Relaxed structures from a DFT study of adsorbed atomic N on the (0001) surface of Ru (P63/mmc); unreconstructed, on the vicinal (01-19) surface with terraces 10.5 Å wide on average, between A and B steps in turn, one N per 8.1 Å of step

They can include metastable forms, forms that only their symmetry keeps from distorting, and reference structures, such as a clean host or a free molecule. Many lattices were held, and may come from another functional.

A slab (1 N and 138 Ru atoms), relaxed in PBEsol with the first 69 atoms held:
139
Lattice="8.0601 0 0 4.0301 21.3647 0 0 0 24.2" pbc="T T F"
Ru 2.687 12.112 5.488
Ru 5.373 12.112 5.488
Ru 8.06 12.112 5.488
Ru 1.343 1.81 5.565
Ru 4.03 1.81 5.565
Ru 6.717 1.81 5.565
Ru 4.03 14.392 5.949
Ru 6.717 14.392 5.949
Ru 9.403 14.392 5.949
Ru 2.687 4.09 6.026
Ru 5.373 4.09 6.026
Ru 8.06 4.09 6.026
Ru 5.373 16.673 6.41
Ru 8.06 16.673 6.41
Ru 10.747 16.673 6.41
Ru 1.343 6.371 6.487
Ru 4.03 6.371 6.487
Ru 6.717 6.371 6.487
Ru 2.687 8.651 6.949
Ru 5.373 8.651 6.949
Ru 8.06 8.651 6.949
Ru 4.03 18.954 6.872
Ru 6.717 18.954 6.872
Ru 9.403 18.954 6.872
Ru 5.373 21.234 7.333
Ru 8.06 21.234 7.333
Ru 10.747 21.234 7.333
Ru 4.03 10.932 7.41
Ru 6.717 10.932 7.41
Ru 9.403 10.932 7.41
Ru 2.687 2.15 7.794
Ru 5.373 2.15 7.794
Ru 8.06 2.15 7.794
Ru 2.687 13.213 7.871
Ru 5.373 13.213 7.871
Ru 8.06 13.213 7.871
Ru 1.343 4.431 8.255
Ru 4.03 4.431 8.255
Ru 6.717 4.431 8.255
Ru 4.03 15.493 8.332
Ru 6.717 15.493 8.332
Ru 9.403 15.493 8.332
Ru 2.687 6.711 8.717
Ru 5.373 6.711 8.717
Ru 8.06 6.711 8.717
Ru 5.373 17.774 8.793
Ru 8.06 17.774 8.793
Ru 10.747 17.774 8.793
Ru 4.03 8.992 9.178
Ru 6.717 8.992 9.178
Ru 9.403 8.992 9.178
Ru 4.03 20.054 9.255
Ru 6.717 20.054 9.255
Ru 9.403 20.054 9.255
Ru 2.687 11.272 9.639
Ru 5.373 11.272 9.639
Ru 8.06 11.272 9.639
Ru 1.343 0.97 9.716
Ru 4.03 0.97 9.716
Ru 6.717 0.97 9.716
Ru 4.03 13.553 10.1
Ru 6.717 13.553 10.1
Ru 9.403 13.553 10.1
Ru 2.687 3.251 10.177
Ru 5.373 3.251 10.177
Ru 8.06 3.251 10.177
Ru 5.373 15.834 10.562
Ru 8.06 15.834 10.562
Ru 10.747 15.834 10.562
Ru 1.343 5.529 10.637
Ru 4.03 5.529 10.637
Ru 6.717 5.533 10.643
Ru 4.03 18.118 11.008
Ru 6.717 18.119 11.008
Ru 9.404 18.118 11.008
Ru 2.687 7.822 11.096
Ru 5.374 7.824 11.083
Ru 8.06 7.824 11.083
Ru 5.374 20.409 11.493
Ru 8.059 20.409 11.493
Ru 10.747 20.411 11.495
Ru 4.028 10.11 11.555
Ru 6.717 10.115 11.551
Ru 9.405 10.11 11.555
Ru 2.687 1.301 11.965
Ru 5.378 1.307 11.971
Ru 8.056 1.307 11.971
Ru 2.687 12.38 12.035
Ru 5.372 12.38 12.032
Ru 8.061 12.38 12.032
Ru 1.341 3.586 12.446
Ru 4.032 3.586 12.446
Ru 6.717 3.588 12.423
Ru 4.03 14.651 12.512
Ru 6.717 14.652 12.511
Ru 9.403 14.651 12.512
Ru 2.687 5.873 12.825
Ru 5.366 5.858 12.891
Ru 8.067 5.858 12.891
Ru 5.373 16.922 12.941
Ru 8.06 16.922 12.941
Ru 10.747 16.921 12.942
Ru 4.026 8.138 13.332
Ru 9.407 8.138 13.332
Ru 6.717 8.155 13.319
Ru 4.027 19.201 13.393
Ru 6.717 19.205 13.395
Ru 9.406 19.201 13.393
Ru 2.687 10.466 13.817
Ru 5.372 10.469 13.809
Ru 8.061 10.469 13.809
Ru 6.717 0.133 13.875
Ru 1.339 0.156 13.886
Ru 4.034 0.156 13.886
Ru 4.031 12.736 14.204
Ru 6.717 12.729 14.201
Ru 9.403 12.736 14.204
Ru 2.687 2.338 14.252
Ru 5.372 2.417 14.279
Ru 8.062 2.417 14.279
Ru 5.375 14.991 14.648
Ru 8.058 14.991 14.648
Ru 10.747 14.988 14.65
Ru 6.717 4.707 14.738
Ru 1.276 4.65 14.779
Ru 4.097 4.65 14.779
Ru 4.032 17.296 15.096
Ru 6.717 17.303 15.096
Ru 9.401 17.296 15.096
Ru 2.687 7.078 15.239
Ru 5.423 7.05 15.161
Ru 8.011 7.05 15.161
Ru 10.747 19.449 15.499
Ru 5.372 19.458 15.495
Ru 8.062 19.458 15.495
Ru 4.037 9.191 15.587
Ru 6.717 9.204 15.582
Ru 9.396 9.191 15.587
N 2.687 5.27 15.906

A slab (1 N and 138 Ru atoms), relaxed in PBEsol with the first 69 atoms held:
139
Lattice="8.0601 0 0 4.0301 21.3647 0 0 0 24.2" pbc="T T F"
Ru 2.687 12.112 5.488
Ru 5.373 12.112 5.488
Ru 8.06 12.112 5.488
Ru 1.343 1.81 5.565
Ru 4.03 1.81 5.565
Ru 6.717 1.81 5.565
Ru 4.03 14.392 5.949
Ru 6.717 14.392 5.949
Ru 9.403 14.392 5.949
Ru 2.687 4.09 6.026
Ru 5.373 4.09 6.026
Ru 8.06 4.09 6.026
Ru 5.373 16.673 6.41
Ru 8.06 16.673 6.41
Ru 10.747 16.673 6.41
Ru 1.343 6.371 6.487
Ru 4.03 6.371 6.487
Ru 6.717 6.371 6.487
Ru 2.687 8.651 6.949
Ru 5.373 8.651 6.949
Ru 8.06 8.651 6.949
Ru 4.03 18.954 6.872
Ru 6.717 18.954 6.872
Ru 9.403 18.954 6.872
Ru 5.373 21.234 7.333
Ru 8.06 21.234 7.333
Ru 10.747 21.234 7.333
Ru 4.03 10.932 7.41
Ru 6.717 10.932 7.41
Ru 9.403 10.932 7.41
Ru 2.687 2.15 7.794
Ru 5.373 2.15 7.794
Ru 8.06 2.15 7.794
Ru 2.687 13.213 7.871
Ru 5.373 13.213 7.871
Ru 8.06 13.213 7.871
Ru 1.343 4.431 8.255
Ru 4.03 4.431 8.255
Ru 6.717 4.431 8.255
Ru 4.03 15.493 8.332
Ru 6.717 15.493 8.332
Ru 9.403 15.493 8.332
Ru 2.687 6.711 8.717
Ru 5.373 6.711 8.717
Ru 8.06 6.711 8.717
Ru 5.373 17.774 8.793
Ru 8.06 17.774 8.793
Ru 10.747 17.774 8.793
Ru 4.03 8.992 9.178
Ru 6.717 8.992 9.178
Ru 9.403 8.992 9.178
Ru 4.03 20.054 9.255
Ru 6.717 20.054 9.255
Ru 9.403 20.054 9.255
Ru 2.687 11.272 9.639
Ru 5.373 11.272 9.639
Ru 8.06 11.272 9.639
Ru 1.343 0.97 9.716
Ru 4.03 0.97 9.716
Ru 6.717 0.97 9.716
Ru 4.03 13.553 10.1
Ru 6.717 13.553 10.1
Ru 9.403 13.553 10.1
Ru 2.687 3.251 10.177
Ru 5.373 3.251 10.177
Ru 8.06 3.251 10.177
Ru 5.373 15.834 10.562
Ru 8.06 15.834 10.562
Ru 10.747 15.834 10.562
Ru 1.344 5.533 10.637
Ru 4.029 5.533 10.637
Ru 6.717 5.531 10.635
Ru 4.029 18.121 11.009
Ru 6.717 18.123 11.008
Ru 9.404 18.121 11.009
Ru 2.687 7.826 11.083
Ru 5.371 7.823 11.097
Ru 8.062 7.823 11.097
Ru 5.375 20.414 11.494
Ru 8.059 20.414 11.494
Ru 10.747 20.41 11.493
Ru 4.034 10.115 11.572
Ru 6.717 10.117 11.558
Ru 9.399 10.115 11.572
Ru 2.687 1.312 11.965
Ru 5.373 1.311 11.96
Ru 8.06 1.311 11.96
Ru 2.687 12.386 12.041
Ru 5.374 12.385 12.034
Ru 8.059 12.385 12.034
Ru 1.346 3.586 12.425
Ru 4.027 3.586 12.425
Ru 6.717 3.588 12.429
Ru 4.03 14.654 12.513
Ru 6.717 14.658 12.51
Ru 9.404 14.654 12.513
Ru 2.687 5.867 12.885
Ru 5.378 5.864 12.876
Ru 8.055 5.864 12.876
Ru 5.373 16.93 12.941
Ru 8.061 16.93 12.941
Ru 10.747 16.93 12.944
Ru 4.033 8.149 13.334
Ru 6.717 8.136 13.316
Ru 9.4 8.149 13.334
Ru 4.032 19.213 13.395
Ru 6.717 19.214 13.395
Ru 9.402 19.213 13.395
Ru 2.687 10.47 13.778
Ru 5.374 10.471 13.837
Ru 8.06 10.471 13.837
Ru 1.343 0.161 13.878
Ru 4.03 0.161 13.878
Ru 6.717 0.167 13.881
Ru 4.032 12.747 14.202
Ru 9.401 12.747 14.202
Ru 6.717 12.756 14.208
Ru 2.687 2.427 14.272
Ru 5.381 2.411 14.268
Ru 8.053 2.411 14.268
Ru 5.376 14.998 14.647
Ru 8.058 14.998 14.647
Ru 10.747 14.999 14.649
Ru 1.345 4.696 14.724
Ru 4.028 4.696 14.724
Ru 6.717 4.68 14.726
Ru 4.03 17.314 15.098
Ru 6.717 17.31 15.096
Ru 9.404 17.314 15.098
Ru 2.687 6.926 15.152
Ru 5.38 6.987 15.169
Ru 8.053 6.987 15.169
Ru 5.374 19.467 15.498
Ru 8.059 19.467 15.498
Ru 10.747 19.469 15.496
Ru 6.717 9.159 15.582
Ru 4.096 9.171 15.658
Ru 9.338 9.171 15.658
N 2.687 9.533 16.752
